Relaxed point defects in CrN2 (P63/mmc)

Each is one defect in a periodic cell, named by the atoms that it adds and removes. Nearby atoms may have rearranged, and its site needn't be the most stable one. Unless it was free, the lattice is the bulk crystal's, which may come from another functional.

N in place of one Cr atom (Cr35N73, charge -2, atomic moments summing to 0.9 μB), loosely relaxed in r2SCAN:
108
Lattice="-2.714 9.4015 0 6.785 -2.3504 7.32 6.785 -2.3504 -7.32" pbc="T T T"
N 4.074 6.986 -6.68
Cr 5.413 1.576 -5.521
Cr 4.068 3.917 -5.503
Cr 5.436 6.268 -5.521
N 6.776 -0.778 -4.693
N 6.788 -2.165 -4.338
N 5.574 -0.085 -4.335
N 7.981 -0.098 -4.339
N 4.076 2.343 -4.341
N 6.786 2.337 -4.346
N 2.722 4.708 -4.345
N 5.424 4.707 -4.347
N 9.496 -2.35 -3.004
N 6.786 -2.328 -2.971
N 2.714 0.003 -2.995
N 5.44 -0.007 -2.965
N 8.123 -0.013 -2.969
N 4.074 2.347 -3.002
N 6.783 2.339 -3.007
N 2.717 4.705 -3.005
N 5.429 4.699 -3.006
N 8.142 4.696 -3.002
N 1.365 7.058 -3.006
Cr 2.724 3.139 -1.859
Cr 5.423 -1.569 -1.819
Cr 8.143 -1.571 -1.82
Cr 10.85 -1.562 -1.849
Cr 1.349 0.786 -1.83
Cr 4.072 0.783 -1.841
Cr 6.785 0.785 -1.82
Cr 9.495 0.781 -1.848
Cr 5.429 3.131 -1.842
Cr 8.143 3.128 -1.842
Cr 1.363 5.487 -1.841
Cr 4.073 5.489 -1.848
Cr 6.782 5.48 -1.841
Cr 0.002 7.836 -1.838
N 9.495 -2.354 -0.682
N 2.71 0.002 -0.68
N 5.425 0.001 -0.666
N 8.144 -0.002 -0.67
N 10.852 0.004 -0.688
N 4.077 2.349 -0.684
N 9.499 2.344 -0.689
N 6.788 2.354 -0.678
N 0 4.696 -0.684
N 2.725 4.703 -0.687
N 5.427 4.7 -0.682
N 8.143 4.702 -0.685
N -1.354 7.045 -0.683
N 1.355 7.048 -0.673
N 4.07 7.05 -0.671
N 12.223 -2.358 -0.643
N 1.375 2.357 -0.647
N 12.116 -2.29 0.64
N 9.498 2.34 0.65
N 1.422 2.385 0.639
N 9.489 -2.353 0.658
N 6.783 -2.349 0.667
N 2.702 0.008 0.66
N 5.426 0.002 0.672
N 8.142 -0.001 0.668
N 10.853 0.008 0.652
N 4.079 2.347 0.655
N 6.79 2.354 0.663
N -0.006 4.684 0.655
N 2.722 4.709 0.65
N 5.43 4.703 0.659
N 8.154 4.712 0.655
N -1.353 7.049 0.656
N 1.351 7.048 0.668
Cr 10.838 -3.126 1.802
Cr 4.072 -0.785 1.827
Cr 6.786 -0.785 1.828
Cr 9.498 -0.783 1.823
Cr 2.723 1.558 1.799
Cr 5.437 1.57 1.822
Cr 8.143 1.562 1.821
Cr 1.374 3.922 1.8
Cr 4.075 3.916 1.815
Cr 6.791 3.92 1.818
Cr 9.505 3.904 1.798
Cr -0.003 6.258 1.821
Cr 2.719 6.269 1.822
Cr 5.424 6.272 1.823
N 9.505 -2.35 2.986
N 2.714 0 2.979
N 5.426 0.002 2.988
N 8.142 -0.001 2.986
N 4.061 2.347 2.974
N 6.791 2.355 2.98
N 2.71 4.689 2.974
N 5.434 4.698 2.974
N 8.155 4.703 2.976
N 1.352 7.044 2.98
N 4.069 7.049 2.987
N 5.43 0 4.329
N 8.148 0.002 4.326
N 4.071 2.352 4.313
N 6.793 2.353 4.319
N 2.714 4.696 4.313
N 5.437 4.7 4.314
N 4.071 7.047 4.327
Cr 5.425 -1.572 5.487
Cr 6.788 0.785 5.486
Cr 5.434 3.134 5.476
Cr 4.074 5.468 5.459
N 4.072 7.03 6.671
